Relaxed surfaces of Fe3RhO6 (R3)

Miller indices refer to the conventional cell with roughly a = 5.1 Å, c = 13.8 Å. A slab's termination, or an adsorbate's site, needn't be the most stable one. Unless it was free, the lattice is the bulk crystal's, which may come from another functional.

A (0001) slab (9 Fe, 18 O and 3 Rh atoms, net moment 15 μB), relaxed in r2SCAN+U with the first 10 atoms held:
30
Lattice="5.0745 0 0 -2.5373 4.3947 0 0 0 27.5354" pbc="T T F"
Fe 0 2.93 11.786
O -0.763 1.336 12.581
O 1.762 3.066 12.581
O -0.999 4.388 12.581
Rh 2.537 1.465 13.597
Fe 0 0 13.986
O 3.331 0.108 14.896
O 0.966 1.456 14.896
O 3.315 2.83 14.896
Fe 0 2.93 15.75
Fe 0 0 7.662
O 1.787 0.048 7.974
O 4.14 1.524 7.974
O 1.685 2.823 7.974
Rh 0 2.93 9.041
Fe 2.537 1.465 9.177
O 0.825 1.549 10.281
O -1.609 2.906 10.281
O 0.784 4.335 10.281
Fe 0 0 11.111
Fe 2.537 1.465 16.341
O -0.799 1.577 17.225
O 1.571 2.914 17.225
O -0.772 4.298 17.225
Rh 0 0 18.303
Fe 0 2.93 18.548
O 0.745 1.422 19.521
O -1.678 3.038 19.521
O 0.933 4.329 19.521
Fe 2.537 1.465 19.765

A (01-12) slab (9 Fe, 18 O and 3 Rh atoms, net moment 15 μB), relaxed in r2SCAN+U with the first 10 atoms held:
30
Lattice="5.0745 0 0 0 5.4669 0 0 0 24.0586" pbc="T T F"
O 3.315 1.299 10.88
O 4.311 4.011 10.902
Fe 0 2.073 11.254
Rh 2.537 4.937 11.337
O 0.966 0.562 12.04
O 1.539 3.291 12.035
Fe 2.537 1.838 12.84
Fe 0 4.48 12.782
O 4.299 2.583 13.151
O 3.331 5.307 13.178
O 0.858 3.598 7.248
O 1.793 0.857 7.274
Rh 0.094 1.824 7.683
Fe 2.412 4.52 7.667
O 4.09 0.182 8.28
O 3.54 2.981 8.278
Fe 2.606 1.431 8.995
Fe 5.046 4.202 9.082
O 0.802 2.193 9.469
O 1.739 4.948 9.504
O 1.752 1.681 14.577
O 0.802 4.422 14.589
Fe 2.629 5.188 15.004
Rh 5.062 2.599 15.088
O 4.087 0.949 15.857
O 3.493 3.652 15.855
Fe 2.339 2.105 16.398
Fe 0.177 4.912 16.433
O 1.753 0.333 16.826
O 0.782 3.088 16.899

A (10-17) slab (18 Fe, 36 O and 6 Rh atoms, net moment 30 μB), relaxed in r2SCAN+U with the first 24 atoms held:
60
Lattice="5.0745 0 0 -2.5373 11.2452 0 0 0 26.0701" pbc="T T F"
O 1.774 0.588 11.134
Fe 2.537 8.45 11.198
Fe 0 10.053 11.205
O 3.331 6.665 11.331
O 4.076 1.813 11.685
Rh 2.537 4.895 11.958
O 0.778 8.191 12.017
O 1.762 3.018 12.227
Fe 0 6.39 12.205
O -1.571 9.443 12.581
O -0.763 4.596 12.937
Fe 2.537 1.212 13.002
Fe 0 2.816 13.009
O 0.793 10.672 13.135
O 1.539 5.82 13.489
O 0.778 0.953 13.821
Rh 0 8.902 13.762
O -0.775 7.026 14.031
Fe 2.537 10.398 14.009
O 3.503 2.206 14.385
O 1.774 8.603 14.741
Fe 0 5.22 14.805
Fe 2.537 6.823 14.813
O 0.793 3.435 14.938
O -1.589 8.343 7.326
O 0.75 9.727 7.762
Fe 2.512 0.078 8.162
O 0.711 0.019 8.403
Rh -0.065 7.944 8.368
Fe 2.514 9.432 8.489
O -0.576 5.998 8.581
O 3.419 1.409 9.014
Fe 2.698 6.11 9.387
O 1.729 7.77 9.373
O 0.793 2.74 9.526
Fe -0.004 4.43 9.565
O -0.95 9.001 9.857
Rh -0.021 0.917 10.077
O 3.274 4.181 10.177
Fe 2.477 2.391 10.415
O 1.755 10.27 10.405
O 0.972 5.431 10.822
O -1.033 9.846 15.273
Rh 0.024 1.677 15.554
O 3.352 4.96 15.668
O 1.816 11.049 15.914
Fe 2.541 3.053 16.017
O 0.921 6.338 16.144
Fe 2.309 9.178 16.548
Fe 0.007 10.854 16.487
O 1.742 1.285 16.562
O -1.721 7.656 16.878
O 4.172 2.612 17.087
Rh 2.508 5.87 17.34
O 0.63 9.223 17.444
O 1.746 4.026 17.603
Fe 0.096 7.295 17.697
Fe -0.057 4.02 17.9
O -0.871 5.617 18.32
O 1.524 6.781 18.72

A (10-14) slab (12 Fe, 24 O and 4 Rh atoms, net moment 18.5 μB), relaxed in r2SCAN+U with the first 18 atoms held:
40
Lattice="5.0745 0 0 0 7.4591 0 0 0 25.2216" pbc="T T F"
O 0.793 3.207 10.723
O 4.299 6.911 10.711
Rh 0 1.338 10.904
Fe 0 4.972 11.026
Fe 2.537 6.525 11.421
Fe 2.537 2.729 11.505
O 1.774 0.811 11.782
O 3.315 4.521 11.758
O 4.076 1.866 12.613
O 0.966 5.601 12.609
O 1.762 2.904 13.431
O 3.331 6.66 13.443
Rh 2.537 4.79 13.623
Fe 2.537 0.965 13.745
Fe 0 2.519 14.14
Fe 0 6.182 14.225
O 0.778 0.515 14.478
O 4.311 4.263 14.501
O 0.929 5.965 7.278
O 3.229 7.125 8.032
O 1.787 3.373 8.082
Rh 2.401 5.275 8.182
Fe 2.494 1.383 8.45
Fe 4.95 6.712 8.682
O 0.578 1.098 8.925
Fe 0.106 3.103 8.851
O 4.263 4.76 9.048
O 3.533 2.188 9.921
O 1.537 5.855 9.872
O 3.497 1.659 15.314
O 1.497 5.323 15.329
O 4.336 6.36 16.221
O 0.786 2.7 16.312
Rh 5.068 0.829 16.373
Fe 4.832 4.323 16.4
Fe 2.534 6.042 16.758
Fe 2.638 2.111 17.044
O 1.711 0.226 17.189
O 3.162 4.152 17.239
O 4.062 1.389 17.934
